Relaxed structures from a DFT study of a 4-layer stack of MoS2 in AbA BaB AbA BaB stacking; sites lettered from the bottom, anions in capitals

They can include metastable forms, forms that only their symmetry keeps from distorting, and reference structures, such as a clean host or a free molecule. Many lattices were held, and may come from another functional.

A free-standing sheet (4 Mo and 8 S atoms), relaxed in r2SCAN+rVV10:
12
Lattice="2.7463 -1.5856 0 2.7463 1.5856 0 0 0 37" pbc="T T F"
S 0 0 7.594
Mo 1.831 0 9.153
S 0 0 10.712
S 1.831 0 13.828
Mo 0 0 15.387
S 1.831 0 16.946
S 0 0 20.054
Mo 1.831 0 21.613
S 0 0 23.172
S 1.831 0 26.288
Mo 0 0 27.847
S 1.831 0 29.406

A free-standing sheet (4 Mo and 8 S atoms), relaxed in rev-vdW-DF2:
12
Lattice="2.7394 -1.5816 0 2.7394 1.5816 0 0 0 37" pbc="T T F"
S 0 0 7.65
Mo 1.826 0 9.221
S 0 0 10.794
S 1.826 0 13.835
Mo 0 0 15.407
S 1.826 0 16.98
S 0 0 20.02
Mo 1.826 0 21.593
S 0 0 23.165
S 1.826 0 26.206
Mo 0 0 27.779
S 1.826 0 29.35

A free-standing sheet (4 Mo and 8 S atoms), relaxed in optB86b-vdW:
12
Lattice="2.7376 -1.5805 0 2.7376 1.5805 0 0 0 37" pbc="T T F"
S 0 0 7.623
Mo 1.825 0 9.194
S 0 0 10.767
S 1.825 0 13.825
Mo 0 0 15.398
S 1.825 0 16.971
S 0 0 20.029
Mo 1.825 0 21.602
S 0 0 23.175
S 1.825 0 26.233
Mo 0 0 27.806
S 1.825 0 29.377

A free-standing sheet (4 Mo and 8 S atoms), relaxed in LDA:
12
Lattice="2.7023 -1.5602 0 2.7023 1.5602 0 0 0 37" pbc="T T F"
S 0 0 7.874
Mo 1.802 0 9.43
S 0 0 10.99
S 1.802 0 13.916
Mo 0 0 15.475
S 1.802 0 17.034
S 0 0 19.966
Mo 1.802 0 21.525
S 0 0 23.084
S 1.802 0 26.01
Mo 0 0 27.57
S 1.802 0 29.126
